Relaxed structures: R-3c Al2O3(11-23) on Cmc21 Ge2ON2(110)

2 cells of Al2O3(11-23) on 3 of Ge2ON2(110), with [01-1-1] along [001]; the film is strained by +4.6% and −1.1% in the plane and −0.9% along its normal. The learned potential PET-MAD placed the film on the substrate, for up to three pairs of terminations. DFT then relaxed up to 6 Å on each side of the interface, with the rest of the substrate held and the rest of the film rigid, and the same atoms of each slab alone.

The interface (64 Al, 48 Ge, 48 N and 120 O atoms), relaxed in r2SCAN+rVV10:
280
Lattice="5.1091 0 0 0 16.4003 0 0 0 48" pbc="T T F"
N 0.735 2.428 6.729
N 0.735 7.895 6.729
N 0.735 13.362 6.729
Ge 2.362 2.766 7.155
O 3.079 4.341 7.165
Ge 2.362 8.233 7.155
O 3.079 9.808 7.165
Ge 2.362 13.7 7.155
O 3.079 15.275 7.165
N 3.353 1.556 8.003
N 3.353 7.022 8.003
N 3.353 12.489 8.003
Ge 0.048 1.735 8.234
Ge 0.048 7.202 8.234
Ge 0.048 12.668 8.234
Ge 2.573 5.447 8.48
Ge 2.573 10.914 8.48
Ge 2.573 16.381 8.48
N 0.78 0.107 8.736
N 0.78 5.574 8.736
N 0.78 11.04 8.736
O 0.376 2.779 9.65
O 0.376 8.246 9.65
O 0.376 13.713 9.65
Ge 0.019 4.463 9.987
N 3.333 4.806 10.006
Ge 0.019 9.93 9.987
N 3.333 10.273 10.006
Ge 0.019 15.397 9.987
N 3.333 15.739 10.006
N 0.777 4.809 11.616
Ge 2.571 5.132 11.642
N 0.777 10.276 11.616
Ge 2.571 10.599 11.642
N 0.777 15.743 11.616
Ge 2.571 16.065 11.642
O 3.016 1.32 12.048
O 3.016 6.787 12.048
O 3.016 12.254 12.048
N 3.332 4.025 12.886
N 3.332 9.491 12.886
N 3.332 14.958 12.886
Ge 0.016 4.192 13.163
Ge 0.016 9.659 13.163
Ge 0.016 15.126 13.163
Ge 2.571 2.423 13.346
Ge 2.571 7.89 13.346
Ge 2.571 13.357 13.346
N 0.777 2.591 13.623
N 0.777 8.058 13.623
N 0.777 13.524 13.623
O 0.462 5.295 14.462
O 0.462 10.762 14.462
O 0.462 16.229 14.462
Ge 0.016 1.484 14.867
N 3.332 1.806 14.893
Ge 0.016 6.95 14.867
N 3.332 7.273 14.893
Ge 0.016 12.417 14.867
N 3.332 12.74 14.893
N 0.777 1.789 16.505
Ge 2.571 2.111 16.531
N 0.777 7.256 16.505
Ge 2.571 7.578 16.531
N 0.777 12.723 16.505
Ge 2.571 13.045 16.531
O 3.016 3.766 16.937
O 3.016 9.233 16.937
O 3.016 14.7 16.937
N 3.332 1.004 17.775
N 3.332 6.471 17.775
N 3.332 11.938 17.775
Ge 0.016 1.171 18.052
Ge 0.016 6.638 18.052
Ge 0.016 12.105 18.052
Ge 2.571 4.87 18.235
Ge 2.571 10.336 18.235
Ge 2.571 15.803 18.235
N 0.777 5.037 18.512
N 0.777 10.504 18.512
N 0.777 15.971 18.512
O 0.462 2.275 19.351
O 0.462 7.742 19.351
O 0.462 13.208 19.351
Ge 0.016 3.93 19.756
N 3.335 4.265 19.784
Ge 0.016 9.397 19.756
N 3.302 9.686 19.774
Ge 0.016 14.864 19.756
N 3.379 15.28 19.799
N 0.93 15.105 21.316
N 0.783 4.181 21.423
Ge 2.552 4.655 21.393
N 0.674 9.735 21.427
Ge 2.491 10.081 21.389
Ge 2.666 15.617 21.44
O 2.662 6.398 21.559
O 3.006 11.761 21.604
O 2.769 0.938 21.788
N 3.576 14.488 22.64
N 3.337 3.59 22.673
N 3.103 8.999 22.707
Ge 4.915 9.042 22.926
Ge 0.274 14.559 22.893
Ge 5.099 3.765 23.003
Ge 2.176 7.343 22.995
Ge 2.926 12.824 23.004
Ge 2.642 1.973 23.233
N 0.336 7.381 23.337
N 1.163 13.016 23.419
O 0.881 15.873 23.893
N 0.953 2.42 23.952
O 0.631 9.993 24.278
O 0.24 4.886 24.4
N 2.709 6.531 24.448
N 3.814 12.066 24.384
Ge 0.464 11.754 24.479
Ge 0.088 0.851 24.603
N 3.473 1.227 24.584
Ge 4.459 6.533 24.809
Al 0.863 3.637 25.766
O 1.502 11.576 26.064
Al 3.297 11.75 26.069
O 0.129 7.762 26.247
O 5.088 0.377 26.346
O 4.349 3.232 26.337
Al 1.885 6.779 26.259
O 2.507 8.508 26.413
Al 3.42 1.581 26.547
O 3.613 5.991 26.527
Al 0.962 9.478 26.508
O 0.605 14.317 26.451
Al 4.061 15.096 26.642
O 1.831 2.464 26.672
O 4.381 10.526 26.675
O 2.684 16.196 26.697
O 1.034 5.171 26.769
O 3.256 13.401 26.825
Al 1.435 13.095 27.439
Al 4.241 4.624 27.528
Al 1.223 15.798 27.593
Al 3.826 7.521 27.651
O 2.09 6.969 28.308
O 1.002 9.753 28.386
O 4.522 15.205 28.399
O 3.555 1.647 28.47
Al 1.742 2.504 28.494
O 2.818 4.143 28.544
Al 4.333 10.632 28.49
O 0.182 12.331 28.478
O 2.801 11.784 28.645
Al 1.376 5.327 28.721
O 4.681 6.165 28.72
O 1.986 14.342 28.725
O 1.039 0.782 28.847
O 0.295 3.675 28.757
Al 3.799 13.47 28.757
O 3.654 8.946 28.862
Al 4.381 0.305 29.483
Al 1.87 8.429 29.452
Al 3.974 3.072 29.767
Al 1.435 11.263 29.753
O 2.203 2.569 30.391
O 4.778 10.769 30.358
Al 4.514 6.253 30.542
O 0.462 7.912 30.527
O 2.995 16.099 30.533
O 1.256 5.417 30.558
O 3.775 13.584 30.553
Al 1.916 14.478 30.556
Al 1.544 0.863 30.771
O 4.797 1.71 30.77
O 3.041 7.418 30.785
Al 4.098 9.064 30.771
O 2.242 9.91 30.77
O 0.487 15.618 30.785
O 3.829 4.54 30.94
O 1.275 12.74 30.94
Al 2.055 4.042 31.555
Al 4.61 12.242 31.555
Al 1.628 6.854 31.817
Al 4.183 15.054 31.817
O 4.964 6.355 32.434
O 2.41 14.556 32.434
O 1.442 0.987 32.603
Al 4.696 1.832 32.601
O 0.643 3.478 32.587
O 3.996 9.187 32.603
Al 2.141 10.032 32.601
O 3.198 11.678 32.587
O 3.231 3.001 32.846
Al 4.288 4.646 32.833
O 2.432 5.492 32.831
O 0.676 11.201 32.846
Al 1.734 12.846 32.833
O 4.986 13.692 32.831
O 4.019 0.123 33.001
O 1.464 8.323 33.001
Al 4.799 7.825 33.616
Al 2.245 16.025 33.616
Al 1.818 2.437 33.878
Al 4.373 10.637 33.878
O 0.045 1.938 34.495
O 2.599 10.138 34.495
O 3.387 7.261 34.648
O 0.833 15.461 34.648
O 4.186 4.769 34.664
Al 2.331 5.615 34.662
O 1.631 12.969 34.664
Al 4.885 13.815 34.662
Al 4.478 0.229 34.894
O 2.621 1.075 34.892
O 0.866 6.784 34.907
Al 1.923 8.429 34.894
O 0.067 9.275 34.892
O 3.421 14.984 34.907
O 1.654 3.905 35.062
O 4.209 12.105 35.062
Al 4.989 3.407 35.677
Al 2.434 11.607 35.677
Al 4.562 6.22 35.939
Al 2.008 14.42 35.939
O 2.789 5.721 36.556
O 0.234 13.921 36.556
O 4.375 0.352 36.725
Al 2.52 1.197 36.723
O 3.577 2.843 36.709
O 1.821 8.552 36.725
Al 5.075 9.398 36.723
O 1.022 11.043 36.709
O 1.056 2.366 36.968
Al 2.113 4.011 36.955
O 0.257 4.857 36.953
O 3.61 10.566 36.968
Al 4.667 12.211 36.955
O 2.811 13.058 36.953
O 4.394 7.681 37.102
O 1.84 15.882 37.102
Al 2.58 7.164 37.764
Al 0.026 15.364 37.764
Al 4.75 1.81 37.997
Al 2.195 10.01 37.997
O 2.992 1.293 38.645
O 0.437 9.493 38.645
O 2.033 4.174 38.801
Al 0.26 4.925 38.758
O 4.588 12.375 38.801
Al 2.814 13.125 38.758
O 1.157 6.675 38.881
Al 4.785 7.827 38.919
O 3.712 14.875 38.881
Al 2.231 16.027 38.919
O 0.471 0.409 38.974
O 3.857 6.08 39.035
O 3.025 8.609 38.974
O 1.303 14.28 39.035
O 4.688 3.24 39.133
O 2.134 11.44 39.133
Al 2.913 2.478 40.139
Al 0.358 10.678 40.139
Al 2.682 5.303 40.176
Al 0.128 13.504 40.176
Al 0.49 0.54 40.818
O 0.775 4.99 40.817
O 4.716 7.917 40.769
Al 3.044 8.74 40.818
O 3.33 13.191 40.817
O 2.161 16.117 40.769
Al 5.103 3.266 40.937
Al 2.548 11.466 40.937
O 1.405 2.18 40.988
Al 0.761 6.727 41.033
O 3.959 10.38 40.988
Al 3.315 14.928 41.033
O 4.198 1.631 41.134
O 3.444 4.037 41.117
O 1.643 9.831 41.134
O 0.89 12.238 41.117
O 2.422 7.003 41.269
O 4.976 15.204 41.269

The strained slab of R-3c Al2O3(11-23) alone (64 Al and 96 O atoms), relaxed in r2SCAN+rVV10:
160
Lattice="5.1091 0 0 0 16.4003 0 0 0 28.8" pbc="T T F"
O 4.169 3.273 6.885
O 1.614 11.473 6.885
O 4.952 0.443 7.016
O 3.147 6.238 7.028
O 2.397 8.643 7.016
O 0.593 14.438 7.028
Al 0.714 3.533 7.174
Al 1.492 7.004 7.21
O 0.081 8.086 7.164
Al 3.268 11.733 7.174
Al 4.047 15.204 7.21
O 2.635 16.286 7.164
Al 3.547 1.53 7.321
O 0.714 5.276 7.345
Al 0.992 9.73 7.322
O 3.268 13.476 7.345
O 1.879 2.347 7.383
O 4.433 10.547 7.383
Al 3.904 4.969 7.961
Al 3.68 7.791 8.004
Al 1.349 13.169 7.961
Al 1.126 15.991 8.004
O 1.904 7.033 9.019
O 4.458 15.233 9.019
O 2.742 4.19 9.118
O 0.187 12.391 9.118
O 3.578 1.66 9.172
Al 1.826 2.433 9.23
O 1.024 9.86 9.172
Al 4.38 10.633 9.23
O 0.338 3.587 9.25
O 4.56 6.094 9.339
O 2.893 11.787 9.25
O 2.005 14.294 9.339
Al 1.23 5.346 9.394
Al 3.785 13.546 9.394
O 1.057 0.771 9.504
O 3.612 8.971 9.504
Al 4.402 0.264 10.153
Al 1.847 8.464 10.153
Al 4.023 3.108 10.382
Al 1.469 11.309 10.382
O 2.209 2.586 11.045
O 4.763 10.786 11.045
O 1.213 5.396 11.205
Al 4.462 6.277 11.162
O 0.431 7.908 11.189
O 3.768 13.596 11.205
Al 1.908 14.477 11.162
O 2.986 16.108 11.189
Al 1.532 0.869 11.424
O 4.785 1.715 11.422
O 3.029 7.424 11.438
Al 4.086 9.069 11.424
O 2.23 9.915 11.422
O 0.475 15.624 11.438
O 3.817 4.546 11.592
O 1.263 12.746 11.592
Al 2.043 4.048 12.208
Al 4.598 12.248 12.208
Al 1.616 6.86 12.47
Al 4.171 15.06 12.47
O 4.952 6.361 13.086
O 2.398 14.561 13.086
O 0.631 3.484 13.24
O 3.186 11.684 13.24
O 1.429 0.992 13.255
Al 4.684 1.838 13.254
O 3.984 9.192 13.255
Al 2.129 10.038 13.254
O 3.219 3.006 13.499
Al 4.276 4.652 13.485
O 2.42 5.498 13.484
O 0.664 11.207 13.499
Al 1.722 12.852 13.485
O 4.974 13.698 13.484
O 4.007 0.128 13.653
O 1.452 8.328 13.653
Al 4.787 7.83 14.269
Al 2.233 16.03 14.269
Al 1.806 2.442 14.531
Al 4.361 10.643 14.531
O 0.033 1.944 15.148
O 2.587 10.144 15.148
O 4.174 4.775 15.316
Al 2.319 5.62 15.315
O 3.375 7.266 15.301
O 1.619 12.975 15.316
Al 4.873 13.821 15.315
O 0.821 15.466 15.301
Al 4.466 0.234 15.546
O 2.609 1.08 15.545
Al 1.911 8.434 15.546
O 0.055 9.28 15.545
O 0.854 6.789 15.56
O 3.409 14.989 15.56
O 1.642 3.911 15.714
O 4.197 12.111 15.714
Al 4.977 3.413 16.33
Al 2.422 11.613 16.33
Al 4.55 6.225 16.592
Al 1.996 14.425 16.592
O 2.777 5.726 17.209
O 0.222 13.926 17.209
O 4.363 0.357 17.377
Al 2.508 1.203 17.376
O 3.565 2.849 17.362
O 1.809 8.557 17.377
Al 5.063 9.403 17.376
O 1.01 11.049 17.362
O 1.044 2.372 17.621
Al 2.101 4.017 17.607
O 0.244 4.863 17.606
O 3.598 10.572 17.621
Al 4.655 12.217 17.607
O 2.799 13.063 17.606
O 4.382 7.687 17.754
O 1.828 15.887 17.754
Al 2.568 7.17 18.417
Al 0.014 15.37 18.417
Al 4.737 1.815 18.649
Al 2.183 10.016 18.649
O 2.979 1.299 19.298
O 0.425 9.499 19.298
Al 0.248 4.93 19.41
Al 2.802 13.13 19.41
O 2.021 4.18 19.454
O 1.145 6.68 19.534
O 4.576 12.38 19.454
O 3.7 14.881 19.534
O 0.459 0.414 19.626
Al 4.773 7.832 19.572
O 3.013 8.615 19.626
Al 2.219 16.032 19.572
O 3.845 6.086 19.687
O 1.29 14.286 19.687
O 4.676 3.245 19.786
O 2.122 11.445 19.786
Al 2.901 2.484 20.792
Al 2.67 5.309 20.829
Al 0.346 10.684 20.792
Al 0.115 13.509 20.829
O 4.704 7.923 21.421
O 2.149 16.123 21.421
Al 0.478 0.545 21.471
O 0.763 4.996 21.47
Al 3.032 8.746 21.471
O 3.318 13.196 21.47
O 1.393 2.186 21.64
Al 5.091 3.272 21.589
O 3.947 10.386 21.64
Al 2.536 11.472 21.589
Al 0.749 6.733 21.685
Al 3.303 14.933 21.685
O 4.186 1.636 21.787
O 3.432 4.043 21.77
O 1.631 9.836 21.787
O 0.878 12.243 21.77
O 2.41 7.009 21.922
O 4.964 15.209 21.922
